Relaxed structures: P63/mmc K3Sb(0001) on Fd-3m Si(110)

4 cells of K3Sb(0001) on 6 of Si(110), with [1-100] along [001]; the film is strained by +4.0% and −4.5% in the plane and +0.4% along its normal. The learned potential PET-MAD placed the film on the substrate, for up to three pairs of terminations. DFT then relaxed up to 6 Å on each side of the interface, with the rest of the substrate held and the rest of the film rigid, and the same atoms of each slab alone.

The interface (12 H, 60 K, 20 Sb and 144 Si atoms), relaxed in r2SCAN+rVV10:
236
Lattice="0 10.862 0 -11.5209 0 0 0 0 64" pbc="T T F"
H -11.513 2.223 7.275
H -7.673 2.223 7.275
H -3.832 2.223 7.275
H -9.589 4.58 7.274
H -5.749 4.58 7.274
H -1.909 4.58 7.274
H -11.513 7.654 7.275
H -7.673 7.654 7.275
H -3.832 7.654 7.275
H -9.589 10.011 7.274
H -5.749 10.011 7.274
H -1.909 10.011 7.274
Si -9.593 0.02 8.49
Si -5.753 0.02 8.49
Si -1.913 0.02 8.49
Si -11.513 1.355 8.491
Si -7.672 1.355 8.491
Si -3.832 1.355 8.491
Si -9.593 5.451 8.49
Si -5.753 5.451 8.49
Si -1.913 5.451 8.49
Si -11.513 6.786 8.491
Si -7.672 6.786 8.491
Si -3.832 6.786 8.491
Si -11.515 2.723 10.391
Si -7.675 2.723 10.391
Si -3.834 2.723 10.391
Si -9.594 4.077 10.389
Si -5.754 4.077 10.389
Si -1.914 4.077 10.389
Si -11.515 8.154 10.391
Si -7.675 8.154 10.391
Si -3.834 8.154 10.391
Si -9.594 9.508 10.389
Si -5.754 9.508 10.389
Si -1.914 9.508 10.389
Si -9.599 0.004 12.304
Si -5.758 0.004 12.304
Si -1.918 0.004 12.304
Si -11.517 1.359 12.303
Si -7.677 1.359 12.303
Si -3.836 1.359 12.303
Si -9.599 5.435 12.304
Si -5.758 5.435 12.304
Si -1.918 5.435 12.304
Si -11.517 6.79 12.303
Si -7.677 6.79 12.303
Si -3.836 6.79 12.303
Si -7.681 2.716 14.218
Si -3.84 2.716 14.218
Si 0 2.716 14.218
Si -9.601 4.073 14.218
Si -5.76 4.073 14.218
Si -1.92 4.073 14.218
Si -7.681 8.146 14.218
Si -3.84 8.146 14.218
Si 0 8.146 14.218
Si -9.601 9.504 14.218
Si -5.76 9.504 14.218
Si -1.92 9.504 14.218
Si -9.601 0 16.138
Si -5.76 0 16.138
Si -1.92 0 16.138
Si -7.681 1.358 16.138
Si -3.84 1.358 16.138
Si 0 1.358 16.138
Si -9.601 5.431 16.138
Si -5.76 5.431 16.138
Si -1.92 5.431 16.138
Si -7.681 6.789 16.138
Si -3.84 6.789 16.138
Si 0 6.789 16.138
Si -7.681 2.716 18.058
Si -3.84 2.716 18.058
Si 0 2.716 18.058
Si -9.601 4.073 18.058
Si -5.76 4.073 18.058
Si -1.92 4.073 18.058
Si -7.681 8.146 18.058
Si -3.84 8.146 18.058
Si 0 8.146 18.058
Si -9.601 9.504 18.058
Si -5.76 9.504 18.058
Si -1.92 9.504 18.058
Si -9.601 0 19.978
Si -5.76 0 19.978
Si -1.92 0 19.978
Si -7.681 1.358 19.978
Si -3.84 1.358 19.978
Si 0 1.358 19.978
Si -9.601 5.431 19.978
Si -5.76 5.431 19.978
Si -1.92 5.431 19.978
Si -7.681 6.789 19.978
Si -3.84 6.789 19.978
Si 0 6.789 19.978
Si -7.681 2.716 21.898
Si -3.84 2.716 21.898
Si 0 2.716 21.898
Si -9.601 4.073 21.898
Si -5.76 4.073 21.898
Si -1.92 4.073 21.898
Si -7.681 8.146 21.898
Si -3.84 8.146 21.898
Si 0 8.146 21.898
Si -9.601 9.504 21.898
Si -5.76 9.504 21.898
Si -1.92 9.504 21.898
Si -9.601 0 23.818
Si -5.76 0 23.818
Si -1.92 0 23.818
Si -7.681 1.358 23.818
Si -3.84 1.358 23.818
Si 0 1.358 23.818
Si -9.601 5.431 23.818
Si -5.76 5.431 23.818
Si -1.92 5.431 23.818
Si -7.681 6.789 23.818
Si -3.84 6.789 23.818
Si 0 6.789 23.818
Si -11.507 2.724 25.74
Si -7.674 2.708 25.744
Si -3.849 2.698 25.745
Si -5.762 4.074 25.733
Si -1.925 4.053 25.718
Si -11.515 8.129 25.745
Si -7.689 8.139 25.745
Si -3.858 8.155 25.741
Si -9.602 9.506 25.734
Si -1.919 9.484 25.718
Si -9.589 4.086 25.791
Si -5.775 9.518 25.792
Si -9.574 0.126 27.605
Si -1.911 0.06 27.604
Si -1.933 5.491 27.604
Si -5.79 5.553 27.605
Si -3.869 1.341 27.667
Si -7.596 1.393 27.691
Si -0.011 1.423 27.689
Si -11.495 6.772 27.666
Si -7.767 6.82 27.689
Si -3.834 6.853 27.69
Si -9.617 5.383 27.792
Si -5.748 10.815 27.793
Si -1.978 3.623 28.945
Si -5.848 3.661 28.888
Si -9.524 9.095 28.887
Si -1.871 9.054 28.945
Si -3.929 2.638 29.668
Si -7.745 2.692 29.672
Si -11.441 8.07 29.665
Si -7.625 8.126 29.662
Si -0.064 2.606 29.752
Si -9.66 4.045 29.778
Si -3.785 8.037 29.753
Si -5.71 9.477 29.78
K -2.614 0.236 31.28
K -9.507 0.5 31.279
K -1.246 5.676 31.277
K -5.87 5.933 31.275
K -5.946 2.508 32.446
Sb -9.213 4.476 32.39
K -9.427 7.941 32.443
Sb -6.162 9.905 32.391
K -0.596 2.652 33.162
K -3.263 8.083 33.17
Sb -3.462 4.578 33.744
Sb -0.394 10.007 33.744
K -9.065 0.668 34.987
K -6.318 6.098 34.982
K -3.301 0.998 35.108
K -0.554 6.427 35.107
K -9.131 4.383 37.017
K -3.371 4.383 37.017
K -6.251 9.814 37.017
K -0.491 9.814 37.017
Sb -9.131 0.686 38.811
Sb -3.371 0.686 38.811
K -6.251 2.554 38.811
K -0.491 2.554 38.811
Sb -6.251 6.117 38.811
Sb -0.491 6.117 38.811
K -9.132 7.985 38.811
K -3.371 7.985 38.811
K -9.131 4.383 40.605
K -3.371 4.383 40.605
K -6.251 9.814 40.605
K -0.491 9.814 40.605
K -9.131 0.777 42.385
K -3.371 0.777 42.385
K -6.251 6.208 42.385
K -0.491 6.208 42.385
K -6.251 2.606 44.179
K -0.491 2.606 44.179
Sb -9.132 4.473 44.179
Sb -3.371 4.473 44.179
K -9.131 8.037 44.179
K -3.371 8.037 44.179
Sb -6.252 9.904 44.179
Sb -0.491 9.904 44.179
K -9.131 0.777 45.974
K -3.371 0.777 45.974
K -6.251 6.208 45.974
K -0.49 6.208 45.974
K -9.131 4.383 47.753
K -3.371 4.383 47.753
K -6.251 9.814 47.753
K -0.491 9.814 47.753
Sb -9.131 0.686 49.547
Sb -3.371 0.686 49.547
K -6.251 2.554 49.548
K -0.491 2.554 49.548
Sb -6.251 6.117 49.547
Sb -0.491 6.117 49.547
K -9.132 7.985 49.548
K -3.371 7.985 49.548
K -9.131 4.383 51.341
K -3.371 4.383 51.341
K -6.251 9.814 51.341
K -0.491 9.814 51.341
K -9.123 0.821 53.12
K -3.362 0.821 53.12
K -6.243 6.252 53.12
K -0.482 6.252 53.12
K -6.239 2.717 54.924
K -0.479 2.717 54.924
K -9.12 8.148 54.924
K -3.359 8.148 54.924
Sb -9.125 4.607 54.97
Sb -3.365 4.607 54.97
Sb -6.245 10.038 54.97
Sb -0.484 10.038 54.97
K -9.12 0.717 56.741
K -3.36 0.717 56.741
K -6.24 6.148 56.741
K -0.479 6.148 56.741

The strained slab of P63/mmc K3Sb(0001) alone (60 K and 20 Sb atoms), relaxed in r2SCAN+rVV10:
80
Lattice="0 10.862 0 -11.5209 0 0 0 0 38.4" pbc="T T F"
K -9.122 0.722 6.642
K -3.374 0.727 6.637
K -6.243 6.151 6.637
K -0.485 6.154 6.637
Sb -9.126 4.616 8.421
Sb -3.368 4.621 8.417
Sb -6.246 10.05 8.421
Sb -0.488 10.047 8.414
K -6.237 2.725 8.472
K -0.491 2.728 8.461
K -9.123 8.158 8.459
K -3.364 8.159 8.458
K -9.129 0.839 10.259
K -3.368 0.834 10.262
K -6.249 6.273 10.265
K -0.487 6.274 10.264
K -9.138 4.403 12.039
K -3.377 4.403 12.039
K -6.258 9.834 12.039
K -0.497 9.834 12.039
Sb -9.138 0.707 13.833
Sb -3.378 0.707 13.833
K -6.258 2.575 13.833
K -0.497 2.575 13.833
Sb -6.258 6.138 13.833
Sb -0.497 6.138 13.833
K -9.138 8.006 13.833
K -3.378 8.006 13.833
K -9.138 4.403 15.627
K -3.377 4.403 15.627
K -6.258 9.834 15.627
K -0.497 9.834 15.627
K -9.138 0.798 17.407
K -3.377 0.798 17.407
K -6.258 6.229 17.407
K -0.497 6.229 17.407
K -6.258 2.627 19.202
K -0.497 2.627 19.202
Sb -9.138 4.494 19.202
Sb -3.378 4.494 19.202
K -9.138 8.058 19.202
K -3.377 8.058 19.202
Sb -6.258 9.925 19.202
Sb -0.498 9.925 19.202
K -9.138 0.798 20.996
K -3.377 0.798 20.996
K -6.257 6.229 20.996
K -0.497 6.229 20.996
K -9.138 4.403 22.776
K -3.377 4.403 22.776
K -6.258 9.834 22.776
K -0.497 9.834 22.776
Sb -9.138 0.707 24.57
Sb -3.378 0.707 24.57
K -6.258 2.575 24.57
K -0.497 2.575 24.57
Sb -6.258 6.138 24.57
Sb -0.497 6.138 24.57
K -9.138 8.006 24.57
K -3.378 8.006 24.57
K -9.138 4.403 26.364
K -3.377 4.403 26.364
K -6.258 9.834 26.364
K -0.497 9.834 26.364
K -9.129 0.841 28.142
K -3.369 0.841 28.142
K -6.249 6.272 28.142
K -0.489 6.272 28.142
K -6.246 2.737 29.946
K -0.486 2.737 29.946
K -9.126 8.168 29.946
K -3.366 8.168 29.946
Sb -9.132 4.627 29.993
Sb -3.371 4.627 29.993
Sb -6.252 10.058 29.993
Sb -0.491 10.058 29.993
K -9.127 0.738 31.763
K -3.366 0.738 31.763
K -6.246 6.169 31.763
K -0.486 6.169 31.763
